Relaxed surfaces of BeB3ScO7 (C2221)

Miller indices refer to the conventional cell with roughly a = 10.9 Å, b = 6.7 Å, c = 5.2 Å. A slab's termination, or an adsorbate's site, needn't be the most stable one. Unless it was free, the lattice is the bulk crystal's, which may come from another functional.

A (110) slab (12 B, 4 Be, 28 O and 4 Sc atoms), relaxed in r2SCAN:
48
Lattice="5.2507 0 0 0 6.4258 0 0 0 25.473" pbc="T T F"
O 1.424 2.518 7.546
B 1.303 1.139 7.807
O 0.043 0.658 7.888
O 2.483 0.464 8.049
O 3.812 4.769 8.127
Sc 3.925 2.534 8.257
O 1.378 4.75 8.388
B 2.646 5.479 8.634
Be 5.169 5.578 8.554
B 1.382 3.341 8.795
O 2.532 2.933 9.546
O 0.167 2.98 9.596
O 2.755 5.694 10.161
O 5.144 5.817 10.157
B 3.999 5.411 10.875
Be 2.625 3.102 11.118
B 5.246 3.141 11.105
O 4.034 3.95 11.327
Sc 1.27 0.14 11.443
O 2.689 1.617 11.674
O 5.094 1.789 11.68
O 1.222 3.771 11.676
O 4.034 6.144 12.215
B 3.881 1.214 12.293
B 1.256 4.037 13.18
O 1.408 5.532 13.258
O 3.847 1.479 13.797
O 2.469 3.462 13.793
O 0.064 3.633 13.799
Sc 3.896 5.111 14.03
O 1.408 1.301 14.146
Be 0 2.149 14.355
B 2.621 2.11 14.368
B 1.373 6.266 14.598
O 2.519 5.859 15.316
O 0.13 5.983 15.312
O 2.792 2.271 15.877
O 5.157 2.318 15.927
B 4.007 1.91 16.678
B 0.02 6.198 16.839
Be 2.544 6.099 16.919
O 4.004 0.5 17.085
Sc 1.3 2.717 17.216
O 1.187 0.482 17.346
O 5.108 4.787 17.424
O 2.669 4.593 17.585
B 3.929 4.112 17.666
O 4.05 2.733 17.927

A (010) slab (24 B, 8 Be, 56 O and 8 Sc atoms), relaxed in r2SCAN:
96
Lattice="5.2507 0 0 0 10.9589 0 0 0 30.4946" pbc="T T F"
O 1.313 0 7.643
B 1.362 1.084 8.502
B 1.264 9.875 8.502
O 2.579 1.477 8.939
O 0.046 9.482 8.939
O 0.164 1.505 9.08
O 2.462 9.454 9.08
Sc 3.938 0 9.73
Be 2.687 2.503 10.213
O 4.071 3.279 10.185
O 3.805 7.679 10.185
Be 5.189 8.456 10.213
B 5.241 2.517 10.255
B 2.635 8.442 10.255
O 1.243 3.17 10.481
O 1.383 7.789 10.481
O 1.313 5.479 10.802
O 2.779 1.248 11.372
O 5.096 1.373 11.42
O 2.78 9.586 11.42
O 5.097 9.711 11.372
B 1.246 4.248 11.54
Sc 3.938 5.479 11.473
B 1.38 6.711 11.54
Sc 1.313 0 12.173
B 3.896 1.317 12.279
O 0.065 4.214 12.335
O 2.56 6.744 12.335
B 3.98 9.642 12.279
O 2.468 4.06 12.375
O 0.157 6.899 12.375
O 3.938 0 13.037
O 3.845 2.341 13.328
O 4.031 8.618 13.328
B 2.619 3.184 13.531
Be 5.243 3.22 13.537
Be 2.633 7.739 13.537
B 0.006 7.775 13.531
O 1.395 2.313 13.708
O 1.23 8.646 13.708
O 1.313 0 14.196
O 2.782 4.004 14.78
O 5.094 6.955 14.78
B 1.37 1.343 14.894
O 5.179 4.088 14.854
O 2.697 6.871 14.854
B 1.255 9.615 14.894
Sc 3.938 0 15.135
Sc 1.313 5.479 15.36
O 2.553 1.392 15.64
B 3.995 4.136 15.6
B 3.881 6.823 15.6
O 0.072 9.567 15.64
O 0.156 1.475 15.715
O 2.469 9.484 15.715
O 3.938 5.479 16.298
O 4.021 3.167 16.786
O 3.855 7.792 16.786
Be 2.618 2.26 16.957
B 5.244 2.295 16.964
Be 0.008 8.699 16.957
B 2.632 8.663 16.964
O 1.219 3.138 17.166
O 1.406 7.821 17.166
O 1.313 5.479 17.457
O 5.094 1.42 18.119
O 2.782 9.539 18.119
O 2.69 1.265 18.159
B 1.271 4.163 18.215
B 1.355 6.796 18.215
O 5.186 9.694 18.159
Sc 3.938 5.479 18.322
Sc 1.313 0 19.022
B 3.871 1.232 18.954
B 4.005 9.727 18.954
O 2.471 4.107 19.075
O 0.154 4.232 19.123
O 2.471 6.727 19.123
O 0.155 6.852 19.075
O 3.938 0 19.693
O 3.868 2.309 20.013
O 4.008 8.65 20.013
B 2.616 2.962 20.24
B 0.01 7.997 20.24
O 1.446 2.2 20.309
Be 0.061 2.976 20.282
Be 2.564 7.983 20.282
O 1.179 8.759 20.309
Sc 1.313 5.479 20.765
O 2.789 3.974 21.415
O 5.087 6.985 21.415
O 5.205 4.003 21.555
O 2.671 6.956 21.555
B 3.987 4.396 21.993
B 3.889 6.563 21.993
O 3.938 5.479 22.852
